Relaxed surfaces of WMo3Se8 (P-6m2)

Miller indices refer to the conventional cell with roughly a = 3.3 Å, c = 29.4 Å. A slab's termination, or an adsorbate's site, needn't be the most stable one. Unless it was free, the lattice is the bulk crystal's, which may come from another functional.

A (0001) slab (3 Mo, 8 Se and 1 W atoms), relaxed in r2SCAN+rVV10 with the first 6 atoms held:
12
Lattice="3.304 0 0 -1.652 2.8614 0 0 0 37.7233" pbc="T T F"
Se 0 0 13.918
Mo 0 1.908 15.576
Se 0 0 17.233
Se 0 1.908 20.472
W 0 0 22.136
Se 0 1.908 23.799
Se 0 1.908 7.368
Mo 0 0 9.023
Se 0 1.908 10.682
Se 0 0 27.041
Mo 0 1.908 28.7
Se 0 0 30.355
